Relaxed structures: P42/mnm GeO2(100) on I4/mmm Sr2ZnN2(001)

6 cells of GeO2(100) on 5 of Sr2ZnN2(001), with [010] along [2-10]; the film is strained by −0.4% and −2.4% in the plane and +1.6% along its normal. The learned potential PET-MAD placed the film on the substrate, for up to three pairs of terminations. DFT then relaxed up to 6 Å on each side of the interface, with the rest of the substrate held and the rest of the film rigid, and the same atoms of each slab alone.

The strained slab of P42/mnm GeO2(100) alone (48 Ge and 96 O atoms), relaxed in r2SCAN+rVV10:
144
Lattice="3.8412 7.6824 0 -7.6824 3.8412 0 0 0 30.72" pbc="T T F"
O -1.41 3.244 6.591
O -3.97 4.521 6.588
O -6.532 5.802 6.589
O 0.512 7.084 6.59
O -2.048 8.366 6.592
O -4.608 9.645 6.592
Ge 0.117 3.094 7.548
Ge -2.445 4.376 7.548
Ge -5.004 5.655 7.546
Ge 2.038 6.937 7.548
Ge -0.522 8.215 7.549
Ge -3.082 9.498 7.55
O -0.679 4.705 8.304
O -3.24 5.986 8.304
O -5.8 7.264 8.304
O 1.244 8.547 8.304
O -1.315 9.826 8.305
O -3.88 11.107 8.305
O -0.391 2.079 8.983
O -2.951 3.361 8.983
O -5.513 4.641 8.981
O 1.532 5.922 8.983
O -1.03 7.201 8.984
O -3.589 8.483 8.985
Ge -2.089 1.885 9.773
Ge -4.649 3.167 9.773
Ge -7.209 4.446 9.774
Ge -0.167 5.726 9.773
Ge -2.728 7.006 9.773
Ge -5.288 8.286 9.773
O 0.724 4.305 10.601
O -1.838 5.585 10.599
O -4.399 6.865 10.6
O 2.643 8.145 10.598
O 0.082 9.427 10.6
O -2.48 10.705 10.599
O -1.519 3.022 11.179
O -4.08 4.303 11.18
O -6.641 5.583 11.18
O 0.401 6.864 11.179
O -2.16 8.145 11.178
O -4.72 9.426 11.177
Ge 0.153 3.165 12.007
Ge -2.408 4.446 12.007
Ge -4.969 5.726 12.007
Ge 2.073 7.006 12.007
Ge -0.487 8.287 12.007
Ge -3.048 9.567 12.007
O -0.742 4.581 12.849
O -3.303 5.861 12.849
O -5.864 7.142 12.849
O 1.178 8.422 12.849
O -1.382 9.702 12.849
O -3.943 10.983 12.849
O -0.422 2.02 13.401
O -2.983 3.3 13.401
O -5.544 4.581 13.401
O 1.499 5.861 13.401
O -1.062 7.141 13.401
O -3.623 8.422 13.401
Ge -2.088 1.885 14.242
Ge -4.648 3.165 14.242
Ge -7.209 4.445 14.242
Ge -0.167 5.726 14.242
Ge -2.728 7.006 14.242
Ge -5.289 8.287 14.242
O 0.728 4.311 15.084
O -1.833 5.591 15.084
O -4.394 6.871 15.084
O 2.648 8.152 15.084
O 0.087 9.432 15.084
O -2.473 10.713 15.084
O -1.514 3.03 15.636
O -4.075 4.311 15.636
O -6.635 5.591 15.636
O 0.407 6.871 15.636
O -2.154 8.152 15.636
O -4.715 9.432 15.636
Ge 0.153 3.165 16.477
Ge -2.408 4.446 16.477
Ge -4.969 5.726 16.477
Ge 2.073 7.006 16.477
Ge -0.487 8.287 16.477
Ge -3.048 9.567 16.477
O -0.742 4.581 17.319
O -3.303 5.861 17.319
O -5.864 7.142 17.319
O 1.178 8.422 17.319
O -1.382 9.702 17.319
O -3.943 10.983 17.319
O -0.422 2.02 17.871
O -2.983 3.3 17.871
O -5.544 4.581 17.871
O 1.499 5.861 17.871
O -1.062 7.141 17.871
O -3.623 8.422 17.871
Ge -2.088 1.885 18.713
Ge -4.648 3.165 18.713
Ge -7.209 4.445 18.713
Ge -0.167 5.726 18.713
Ge -2.728 7.006 18.713
Ge -5.289 8.287 18.713
O 0.724 4.307 19.544
O -1.837 5.587 19.544
O -4.398 6.868 19.544
O 2.644 8.148 19.544
O 0.083 9.428 19.544
O -2.478 10.709 19.544
O -1.516 3.027 20.123
O -4.077 4.308 20.123
O -6.638 5.588 20.123
O 0.404 6.869 20.123
O -2.157 8.149 20.123
O -4.718 9.429 20.123
Ge 0.155 3.167 20.948
Ge -2.406 4.448 20.948
Ge -4.967 5.728 20.948
Ge 2.076 7.009 20.948
Ge -0.485 8.289 20.948
Ge -3.046 9.569 20.948
O -0.707 4.646 21.741
O -3.268 5.926 21.741
O -5.828 7.207 21.741
O 1.214 8.487 21.741
O -1.347 9.767 21.741
O -3.908 11.048 21.741
O -0.353 2.148 22.423
O -2.914 3.429 22.423
O -5.475 4.709 22.423
O 1.567 5.989 22.423
O -0.994 7.27 22.423
O -3.554 8.55 22.423
Ge -2.119 1.82 23.178
Ge -4.679 3.101 23.178
Ge -7.24 4.381 23.178
Ge -0.198 5.661 23.178
Ge -2.759 6.942 23.178
Ge -5.32 8.222 23.178
O -1.08 0.697 24.146
O -3.641 1.977 24.146
O -6.202 3.258 24.146
O 0.84 4.538 24.146
O -1.72 5.819 24.146
O -4.281 7.099 24.146
